Relaxed point defects in LaIn3B4O12 (R32)

Each is one defect in a periodic cell, named by the atoms that it adds and removes. Nearby atoms may have rearranged, and its site needn't be the most stable one. Unless it was free, the lattice is the bulk crystal's, which may come from another functional.

One O vacancy (B24In18La6O71), relaxed in r2SCAN:
119
Lattice="0 11.4771 2.7056 -9.9394 5.7385 -2.7056 9.9394 -11.4771 13.5281" pbc="T T T"
B -4.98 2.87 -1.333
O -7.941 5.56 -1.278
La -0.033 0.06 0.04
In -7.671 3.899 -0.031
In -2.775 4.722 0.039
La -4.895 8.572 0.033
O -7.643 9.11 1.017
B -7.12 10.374 1.225
O -7.935 11.484 1.188
O -3.055 3.091 1.334
O -6.1 4.553 1.288
B -0.048 5.737 1.338
O -6.356 14.303 1.322
O -1.438 5.755 1.38
O -4.298 6.083 1.351
B -2.172 9.699 1.444
O -5.758 10.418 1.439
O -4.241 13.187 1.405
O -0.984 1.825 1.498
B -2.344 1.913 1.467
B -5.627 5.81 1.501
O -2.943 8.567 1.523
O -3.093 0.756 1.577
O -2.778 10.939 1.561
In 0.435 2.875 2.694
La -5.01 2.848 2.813
In -2.701 6.837 2.752
In -4.525 11.516 2.767
O -0.886 3.972 3.949
O 0.914 8.675 3.919
O -5.885 12.652 3.945
O 0.685 -1.207 4.03
B 0.016 0.001 4.042
O 0.727 1.174 3.982
O -2.987 5.071 4.02
O -1.075 7.405 3.977
B -0.464 8.632 4.024
O -1.364 0.006 4.101
B -2.255 3.894 4.062
O -4.214 7.459 4.137
B -4.938 8.632 4.089
O -4.284 9.844 4.123
O -2.965 2.723 4.213
O -1.127 9.83 4.174
O -4.063 -0.158 4.27
In 2.573 1.561 5.193
In 0.43 -2.873 5.388
La 0.056 5.725 5.435
In -4.541 5.764 5.449
In -2.673 1.043 5.487
In -2.701 10.426 5.48
O 0.979 2.956 6.466
O 2.183 -2.339 6.576
O 1.899 7.895 6.593
O -0.858 -1.82 6.695
B 2.728 -1.076 6.738
O 1.944 0.039 6.665
O -1.018 1.668 6.656
O 3.637 2.843 6.689
B -0.381 2.887 6.65
B 2.697 6.774 6.705
O -2.97 8.723 6.707
O -1.069 4.077 6.848
O 2.041 5.586 6.839
O -2.982 6.379 6.827
B -2.261 7.56 6.804
O 3.898 -4.6 6.924
B -2.222 -1.824 6.858
O 4.091 -1.052 6.914
O -0.9 7.477 6.896
O -2.842 -0.59 6.958
In 2.268 3.854 8.004
In 2.246 -3.954 8.1
La 0.024 0.01 8.138
In -2.667 4.669 8.121
O 1.925 -5.674 9.335
O -1.047 -4.028 9.348
O 0.897 -2.677 9.261
O 4.056 1.177 9.347
O 1.879 2.14 9.263
B -0.477 -2.784 9.407
B 2.695 1.032 9.406
O 0.68 4.516 9.389
O 3.827 4.465 9.359
B 0.012 5.719 9.439
O 0.713 6.905 9.425
O 5.692 -4.039 9.546
O 3.59 -2.905 9.455
B 4.967 -2.866 9.497
O 5.633 -1.661 9.505
B 4.499 5.648 9.55
O -1.366 5.738 9.489
O 4.091 -6.748 9.575
O -1.177 -1.616 9.59
O 2.043 -0.152 9.58
O -0.933 1.726 9.633
In 2.264 -1.825 10.806
In 0.444 2.877 10.776
In 5.367 -5.7 10.88
La 4.964 2.884 10.861
O 1.801 -3.632 11.903
O 2.173 3.424 11.993
B 2.633 -4.717 12.102
O 3.996 -4.57 12.125
O 6.985 -2.7 12.116
O 3.88 -1.281 12.082
O 0.629 -1.199 12.13
O 0.653 1.185 12.15
B 2.725 4.688 12.116
O 5.591 -7.379 12.229
B 4.525 -0.072 12.223
O 6.85 -5.008 12.339
B 7.655 -3.888 12.251
O 5.906 -0.097 12.296
O 3.892 1.142 12.291
O 6.946 2.778 12.342
In 2.256 1.76 13.489
In 7.26 1.062 13.563
O 9.127 -1.775 14.794
